Relaxed structures from a DFT study of interstitial Cu at the As core of the 90° Shockley partial in GaAs (F-43m)

They can include metastable forms and reference structures, such as a clean host or a free molecule. Learned potentials proposed many of the starting structures, and made any amorphous part.

The defect in the dipole's cell (As288CuGa288, charge +1), relaxed in r2SCAN:
577
Lattice="19.6274 -19.6999 0.0151 21.968 19.6999 -0.0305 0 0 16.0337" pbc="T T T"
As 20.45 -16.828 0.015
Ga 22.736 -15.997 0.016
As 15.711 -13.509 0.011
As 22.629 -13.546 0.01
Ga 18.024 -12.698 0.012
As 24.866 -10.258 0.002
As 10.991 -10.247 0.018
As 17.977 -10.239 0.01
Ga 20.292 -9.431 0.006
As 20.31 -6.974 0.005
As 27.155 -7.037 -0.002
Ga 29.453 -6.266 0.012
Ga 22.625 -6.159 0
Ga 8.6 -6.135 0.018
Ga 15.698 -6.138 0.003
As 29.467 -3.851 0.006
As 8.509 -3.671 0.023
As 15.814 -3.68 0
As 22.726 -3.701 -0.006
As 36.194 -3.728 0.03
Ga 3.82 -2.881 0.018
Ga 18.173 -2.867 0.003
As 18.509 -0.421 0.001
Ga 1.138 0.419 0.019
As 21.153 2.872 -0.005
As 35.497 2.889 -0.009
As 14.362 3.006 -0.001
Ga 30.686 3.573 0.029
Ga 23.497 3.695 -0.008
Ga 37.804 3.733 -0.018
Ga 16.651 3.765 -0.002
As 30.64 6.072 0.016
As 16.716 6.2 0.006
As 23.598 6.152 -0.004
Ga 19.013 7.003 -0.002
Ga 25.936 6.95 -0.001
Ga 32.966 6.966 -0.006
As 12.136 9.423 -0.011
As 25.96 9.417 -0.002
As 19.027 9.451 0.004
Ga 14.426 10.243 0.028
Ga 28.287 10.234 0.008
Ga 21.328 10.267 -0.004
As 21.284 12.723 -0.004
As 28.254 12.706 -0.004
Ga 16.666 13.518 0.01
Ga 23.59 13.534 -0.009
As 23.481 15.993 -0.014
Ga 18.837 16.819 -0.003
Ga 31.71 -2.929 0.131
As 3.486 -0.424 0.069
Ga 7.905 0.421 0.075
As 14.384 12.687 0.066
As 31.249 -0.534 0.185
Ga 13.895 0.625 0.249
Ga 11.627 0.622 1.335
Ga 32.766 0.478 1.817
As 12.229 -3.577 1.866
Ga 24.303 0.408 1.931
As 10.976 2.94 1.908
As 17.005 -16.805 2.022
Ga 19.305 -15.983 2.023
As 19.182 -13.533 2.017
As 26.056 -13.504 1.994
Ga 14.544 -12.677 2.021
Ga 21.481 -12.721 2.013
As 21.427 -10.273 2.011
As 28.314 -10.253 1.992
As 14.499 -10.214 2.012
Ga 23.724 -9.461 2.01
Ga 30.625 -9.488 2.005
Ga 9.822 -9.406 2.029
Ga 16.825 -9.406 2.018
As 30.602 -7.064 2.008
As 23.719 -7.021 2.008
As 9.828 -6.911 2.018
As 16.843 -6.945 2.022
Ga 26.017 -6.243 2.002
Ga 12.173 -6.065 1.95
Ga 19.175 -6.143 2.014
As 26.044 -3.813 1.998
As 5.029 -3.686 2.03
As 19.287 -3.685 2.018
Ga 28.322 -3.06 1.992
Ga 21.623 -2.86 2.002
Ga 35.049 -2.921 2.042
Ga 14.664 -2.82 1.985
As 28.495 -0.659 1.988
As 21.941 -0.413 1.985
As 34.956 -0.444 1.998
Ga 17.476 0.434 2.022
Ga 39.319 0.445 1.989
As 32.014 2.827 2.023
As 4.252 2.87 2.007
As 17.721 2.884 2.003
As 24.66 2.853 1.982
Ga 27.057 3.623 1.981
Ga 20.034 3.707 2
Ga 34.317 3.742 2.01
Ga 6.502 3.761 1.968
Ga 13.222 3.832 1.978
As 27.114 6.102 1.992
As 13.278 6.247 2.005
As 20.137 6.162 2.001
As 34.193 6.191 1.998
Ga 29.467 6.899 2.026
Ga 8.714 7.019 1.953
Ga 15.582 7.006 2.009
Ga 22.451 6.983 1.998
As 15.581 9.442 2.02
As 22.48 9.442 2
As 29.477 9.398 2.008
Ga 17.873 10.26 2.007
Ga 24.798 10.256 1.998
As 17.828 12.71 2.008
As 24.767 12.72 1.998
Ga 20.118 13.534 2.001
Ga 27.085 13.548 2.002
As 20.007 15.989 1.994
Ga 22.293 16.812 1.988
As 22.006 19.273 1.989
Ga 32.862 -6.179 2.085
Ga 7.346 -2.815 2.066
As 15.174 -0.401 2.065
Ga 4.653 0.426 2.067
As 32.779 -3.723 2.168
As 7.039 -0.358 2.206
Cu 30.691 -0.293 2.523
As 11.757 -0.369 3.669
Ga 11.167 -2.769 3.922
Ga 9.868 3.814 3.94
As 20.455 -16.824 4.029
Ga 22.741 -15.991 4.025
As 15.718 -13.511 4.025
As 22.627 -13.545 4.019
Ga 18.03 -12.7 4.024
Ga 24.916 -12.723 4.013
As 10.988 -10.267 4.029
As 24.865 -10.283 4.012
As 17.981 -10.245 4.019
Ga 27.16 -9.486 4.002
Ga 13.31 -9.39 4.011
Ga 20.294 -9.436 4.018
As 27.144 -7.061 4.006
As 20.312 -6.982 4.016
As 13.32 -6.9 3.99
Ga 29.453 -6.335 4.014
Ga 22.622 -6.163 4.013
Ga 15.674 -6.111 4.024
Ga 8.671 -6.028 4.028
As 29.417 -3.935 3.991
As 22.717 -3.709 4.012
As 36.231 -3.733 4.022
As 15.762 -3.642 4.034
As 8.693 -3.515 4.034
Ga 3.794 -2.893 4.024
Ga 25.029 -2.899 4.006
Ga 18.141 -2.849 4.019
As 3.473 -0.433 4.026
As 25.258 -0.445 3.999
As 38.255 -0.407 4.01
Ga 27.565 0.344 3.952
Ga 1.151 0.425 4.012
Ga 20.843 0.427 4.015
Ga 35.954 0.48 3.999
As 28.2 2.753 3.993
As 14.298 2.888 3.965
As 21.161 2.874 4
As 35.502 2.906 4.02
As 7.586 2.991 3.993
Ga 16.595 3.705 4.003
Ga 23.506 3.692 3.986
Ga 37.814 3.735 4.007
As 30.644 5.996 4.022
As 9.857 6.24 3.951
As 16.69 6.158 4.01
As 23.608 6.155 3.994
Ga 32.959 6.939 4.007
Ga 12.149 7.031 4.006
Ga 18.993 6.976 4.004
Ga 25.946 6.962 3.987
As 19.015 9.428 4.005
As 25.98 9.437 3.995
As 12.135 9.454 4.009
Ga 14.435 10.244 4.021
Ga 21.317 10.253 4.003
Ga 28.312 10.271 4.001
As 14.404 12.681 4.039
As 21.275 12.709 4.003
As 28.31 12.761 3.998
Ga 16.684 13.515 4.015
Ga 23.58 13.524 3.999
As 23.463 15.981 3.996
Ga 18.864 16.826 4.003
As 18.487 -0.403 4.067
Ga 14.058 0.424 4.059
Ga 30.676 3.455 4.052
Ga 31.615 -3.006 4.231
Ga 8.062 0.607 4.269
As 31.094 -0.632 4.757
Ga 10.329 0.613 5.357
As 28.798 -0.65 5.798
As 34.829 -0.46 5.93
As 10.956 2.931 5.919
As 17.006 -16.814 6.047
Ga 19.305 -15.985 6.04
As 19.183 -13.532 6.032
As 26.055 -13.505 6.029
Ga 14.525 -12.697 6.024
Ga 21.485 -12.718 6.028
As 21.436 -10.265 6.024
As 28.315 -10.26 6.006
As 14.489 -10.231 6.012
Ga 30.616 -9.478 6.031
Ga 9.82 -9.41 6.028
Ga 16.818 -9.422 6.02
Ga 23.735 -9.446 6.014
As 30.606 -7.055 6.034
As 16.843 -6.962 6.016
As 23.743 -7.001 6.016
As 9.826 -6.916 6.03
Ga 19.173 -6.152 6.018
Ga 26.047 -6.215 6.011
Ga 12.168 -6.065 6.012
As 26.095 -3.775 6.013
As 5.007 -3.713 6.021
As 19.284 -3.695 6.016
As 12.219 -3.572 6.008
Ga 28.393 -3.047 5.984
Ga 21.617 -2.87 6.017
Ga 35.08 -2.927 6.015
Ga 7.315 -2.838 6.019
As 21.921 -0.42 6.025
Ga 24.236 0.43 6.01
Ga 39.358 0.437 6.008
As 4.247 2.88 6.017
As 17.702 2.877 6.011
As 24.637 2.867 5.995
Ga 13.246 3.735 5.976
Ga 20.026 3.697 6.002
Ga 27.02 3.664 5.965
Ga 34.28 3.696 6.038
Ga 6.511 3.76 6.025
As 27.099 6.129 5.993
As 13.268 6.177 5.994
As 20.132 6.156 6.007
As 34.173 6.156 6.013
Ga 29.455 6.91 5.998
Ga 8.717 7.008 5.972
Ga 15.563 6.988 6.011
Ga 22.449 6.973 5.998
As 15.573 9.431 6.022
As 22.476 9.433 6.005
As 29.472 9.404 6.001
Ga 17.872 10.241 6.01
Ga 24.795 10.242 6
As 17.836 12.687 6.008
As 24.758 12.705 6.001
Ga 20.122 13.529 6.01
Ga 27.075 13.526 5.996
As 20.016 15.984 6.007
Ga 22.302 16.815 6.007
As 22.054 19.281 6.01
Ga 32.9 -6.273 6.079
As 32.862 -3.846 6.132
Ga 14.626 -2.791 6.06
As 6.79 -0.417 6.104
Ga 4.497 0.428 6.053
Ga 17.319 0.435 6.069
As 31.959 2.798 6.12
As 14.923 -0.338 6.197
Ga 32.57 0.412 6.396
As 10.197 -0.399 7.677
Ga 10.822 -2.797 7.924
As 25.446 -0.428 7.94
Ga 27.841 0.389 7.873
Ga 35.928 0.377 7.924
Ga 9.883 3.78 7.936
As 20.463 -16.825 8.044
Ga 22.746 -15.989 8.04
As 15.693 -13.53 8.034
As 22.639 -13.536 8.031
Ga 18.011 -12.708 8.034
Ga 24.918 -12.676 8.022
As 10.983 -10.262 8.037
As 17.971 -10.248 8.029
As 24.884 -10.237 8.02
Ga 13.312 -9.423 8.019
Ga 20.289 -9.433 8.026
Ga 27.188 -9.437 8.009
As 20.313 -6.975 8.025
As 27.199 -6.994 8.015
As 13.346 -6.947 7.997
Ga 22.63 -6.155 8.021
Ga 29.506 -6.206 8.031
Ga 8.598 -6.135 8.034
Ga 15.691 -6.144 8.023
As 29.554 -3.755 8.018
As 36.224 -3.78 8.011
As 8.507 -3.671 8.039
As 15.808 -3.685 8.02
As 22.736 -3.696 8.02
Ga 3.822 -2.885 8.04
Ga 18.164 -2.868 8.025
Ga 25.056 -2.871 8.008
As 18.497 -0.421 8.025
As 38.243 -0.432 7.995
Ga 20.819 0.432 8.012
As 28.189 2.829 7.966
As 35.469 2.823 8.029
As 7.639 2.886 8.007
As 21.149 2.876 8.01
As 14.362 3.005 8.013
Ga 23.493 3.702 7.999
Ga 37.777 3.713 8.02
Ga 16.651 3.769 8.012
As 30.614 6.083 8.021
As 9.851 6.208 7.969
As 16.714 6.204 8.017
As 23.595 6.158 8.008
Ga 32.948 6.946 8.013
Ga 12.149 6.987 7.997
Ga 19.014 7.004 8.013
Ga 25.934 6.953 8.003
As 12.14 9.413 8.004
As 25.958 9.418 8.008
As 19.025 9.451 8.019
Ga 14.436 10.217 8.037
Ga 28.287 10.229 8.008
Ga 21.328 10.263 8.012
As 21.284 12.718 8.016
As 28.254 12.702 8.005
Ga 16.687 13.479 8.012
Ga 23.592 13.529 8.011
As 23.483 15.988 8.011
Ga 18.852 16.802 8.011
As 3.501 -0.426 8.102
Ga 1.161 0.421 8.068
Ga 7.906 0.42 8.092
Ga 30.598 3.595 8.055
As 14.404 12.652 8.073
Ga 31.869 -3.019 8.196
Ga 13.894 0.625 8.263
As 32.438 -0.632 8.694
Ga 11.626 0.621 9.352
As 34.705 -0.61 9.802
As 12.226 -3.577 9.883
As 28.747 -0.487 9.925
As 10.977 2.938 9.924
As 17.006 -16.818 10.04
Ga 19.306 -15.983 10.042
As 19.183 -13.532 10.034
As 26.057 -13.505 10.011
Ga 14.478 -12.748 10.036
Ga 21.485 -12.711 10.03
As 14.468 -10.265 10.029
As 21.442 -10.258 10.026
As 28.312 -10.26 10.009
Ga 30.621 -9.508 10.018
Ga 9.819 -9.404 10.043
Ga 16.8 -9.436 10.034
Ga 23.743 -9.433 10.025
As 30.603 -7.087 10.021
As 16.831 -6.967 10.039
As 23.761 -6.983 10.022
As 9.826 -6.91 10.034
Ga 19.166 -6.154 10.03
Ga 26.067 -6.178 10.015
Ga 12.17 -6.065 9.967
As 5.031 -3.692 10.05
As 19.282 -3.692 10.036
As 26.148 -3.724 10.007
Ga 35.096 -3.028 10.034
Ga 21.619 -2.861 10.019
Ga 28.457 -2.945 10.015
Ga 14.659 -2.821 10.003
As 21.939 -0.411 10.004
Ga 17.468 0.44 10.043
Ga 24.298 0.42 9.952
Ga 39.281 0.428 10.018
As 4.259 2.869 10.027
As 17.721 2.89 10.02
As 24.641 2.865 9.999
Ga 34.162 3.562 10.018
Ga 20.036 3.713 10.019
Ga 27.023 3.65 10.001
Ga 6.506 3.76 9.985
Ga 13.223 3.828 9.995
As 27.1 6.122 10.008
As 34.111 6.066 10.01
As 13.28 6.242 10.021
As 20.136 6.167 10.02
Ga 29.446 6.929 10.032
Ga 8.713 7.014 9.969
Ga 15.585 6.999 10.027
Ga 22.453 6.983 10.017
As 15.583 9.433 10.042
As 22.479 9.441 10.02
As 29.469 9.417 10.019
Ga 17.875 10.255 10.028
Ga 24.8 10.25 10.017
As 17.827 12.703 10.033
As 24.767 12.715 10.017
Ga 20.117 13.526 10.022
Ga 27.086 13.541 10.017
As 20.003 15.981 10.019
Ga 22.288 16.809 10.011
As 21.983 19.269 10.016
Ga 32.887 -6.302 10.12
Ga 7.347 -2.818 10.084
As 15.167 -0.401 10.084
Ga 4.664 0.425 10.093
As 31.712 2.756 10.104
As 32.847 -3.878 10.223
As 7.047 -0.36 10.227
Ga 31.002 0.38 10.381
As 11.755 -0.369 11.688
Ga 11.165 -2.768 11.939
Ga 27.636 0.374 11.904
As 20.462 -16.827 12.041
Ga 22.746 -15.989 12.04
As 15.689 -13.542 12.035
As 22.629 -13.543 12.034
Ga 18.009 -12.717 12.034
Ga 24.917 -12.719 12.028
As 10.985 -10.266 12.04
As 17.973 -10.258 12.032
As 24.868 -10.277 12.026
Ga 27.162 -9.479 12.016
Ga 13.305 -9.393 12.023
Ga 20.29 -9.44 12.03
As 20.317 -6.983 12.027
As 27.15 -7.049 12.02
As 13.319 -6.903 12.004
Ga 29.46 -6.337 12.021
Ga 22.629 -6.156 12.022
Ga 15.672 -6.113 12.038
Ga 8.672 -6.028 12.045
As 29.447 -3.927 12.004
As 22.736 -3.701 12.016
As 15.76 -3.644 12.049
Ga 3.793 -2.896 12.042
Ga 25.053 -2.883 12.007
Ga 18.138 -2.848 12.033
As 3.467 -0.437 12.042
As 25.321 -0.43 11.987
As 38.081 -0.426 11.966
Ga 1.143 0.42 12.027
Ga 20.841 0.429 12.031
Ga 35.681 0.408 11.97
As 28.16 2.803 12.026
As 14.299 2.889 11.984
As 21.161 2.876 12.02
As 35.438 2.858 12.008
As 7.589 2.988 12.01
Ga 16.597 3.707 12.023
Ga 23.508 3.695 12.016
Ga 37.773 3.7 11.998
Ga 9.87 3.811 11.957
As 9.857 6.234 11.966
As 16.69 6.159 12.033
As 23.609 6.157 12.017
Ga 32.95 6.941 12.017
Ga 12.149 7.022 12.022
Ga 18.993 6.979 12.026
Ga 25.947 6.962 12.019
As 12.135 9.443 12.024
As 19.012 9.433 12.032
As 25.98 9.436 12.019
Ga 21.317 10.252 12.025
Ga 28.309 10.274 12.023
As 21.273 12.709 12.026
As 28.31 12.763 12.017
Ga 16.677 13.504 12.046
Ga 23.579 13.52 12.019
As 23.461 15.978 12.015
Ga 18.839 16.82 12.018
As 36.213 -3.745 12.074
As 8.694 -3.516 12.051
As 18.485 -0.401 12.082
Ga 14.056 0.426 12.079
Ga 30.575 3.612 12.09
As 30.606 6.095 12.062
Ga 14.44 10.212 12.055
As 14.411 12.639 12.096
Ga 31.658 -3.034 12.209
Ga 8.067 0.605 12.288
As 31.129 -0.632 12.655
Ga 10.332 0.613 13.38
As 28.826 -0.653 13.759
As 10.957 2.932 13.938
As 16.993 -16.817 14.033
Ga 19.298 -15.991 14.039
As 19.177 -13.537 14.04
As 26.053 -13.508 14.044
Ga 14.527 -12.692 14.038
Ga 21.479 -12.721 14.039
As 21.432 -10.268 14.036
As 28.31 -10.266 14.019
As 14.492 -10.227 14.024
Ga 30.613 -9.486 14.041
Ga 9.822 -9.405 14.044
Ga 16.82 -9.42 14.034
Ga 23.732 -9.448 14.028
As 30.59 -7.066 14.049
As 16.846 -6.96 14.028
As 23.74 -7.001 14.028
As 9.828 -6.912 14.046
Ga 19.176 -6.15 14.029
Ga 26.044 -6.213 14.024
Ga 12.17 -6.062 14.027
As 26.095 -3.768 14.018
As 5.008 -3.714 14.038
As 19.29 -3.694 14.024
As 12.22 -3.57 14.025
Ga 28.402 -3.062 13.999
Ga 21.625 -2.867 14.021
Ga 7.317 -2.84 14.037
As 34.747 -0.456 14.04
As 21.944 -0.42 14.024
Ga 24.27 0.422 14.012
Ga 39.267 0.427 13.97
As 4.248 2.878 14.031
As 17.703 2.876 14.03
As 24.642 2.864 14.026
Ga 13.247 3.736 13.995
Ga 20.028 3.697 14.023
Ga 27.024 3.654 14.034
Ga 34.267 3.713 14.034
Ga 6.511 3.758 14.04
As 27.101 6.125 14.031
As 13.268 6.179 14.014
As 20.133 6.155 14.027
As 34.176 6.17 14.02
Ga 8.716 7.004 13.985
Ga 15.564 6.985 14.038
Ga 22.451 6.972 14.022
As 22.477 9.432 14.026
As 29.468 9.427 14.035
Ga 17.868 10.25 14.037
Ga 24.797 10.241 14.023
As 17.826 12.701 14.046
As 24.759 12.704 14.02
Ga 20.114 13.536 14.029
Ga 27.076 13.525 14.016
As 20 15.994 14.025
Ga 22.289 16.819 14.018
As 21.995 19.281 13.995
Ga 32.874 -6.258 14.102
Ga 35.035 -2.921 14.065
Ga 14.628 -2.789 14.076
As 6.792 -0.418 14.121
Ga 4.498 0.427 14.063
Ga 17.32 0.435 14.086
As 31.947 2.848 14.067
Ga 29.444 6.944 14.058
As 15.574 9.426 14.06
As 32.813 -3.827 14.176
As 14.923 -0.336 14.215
Ga 32.484 0.461 14.366
As 10.195 -0.399 15.697
Ga 10.824 -2.797 15.941
As 25.452 -0.441 15.947
Ga 27.882 0.34 15.916
Ga 24.907 -12.691 16.036
Ga 27.167 -9.467 16.023
Ga 13.322 -9.411 16.032
As 13.352 -6.937 16.01
Ga 25.044 -2.88 16.019
As 38.24 -0.415 16.008
Ga 20.836 0.426 16.018
Ga 35.938 0.447 15.977
As 28.256 2.791 16.006
As 7.638 2.887 16.024
Ga 9.882 3.784 15.954
As 9.85 6.212 15.986
Ga 12.148 6.995 16.015
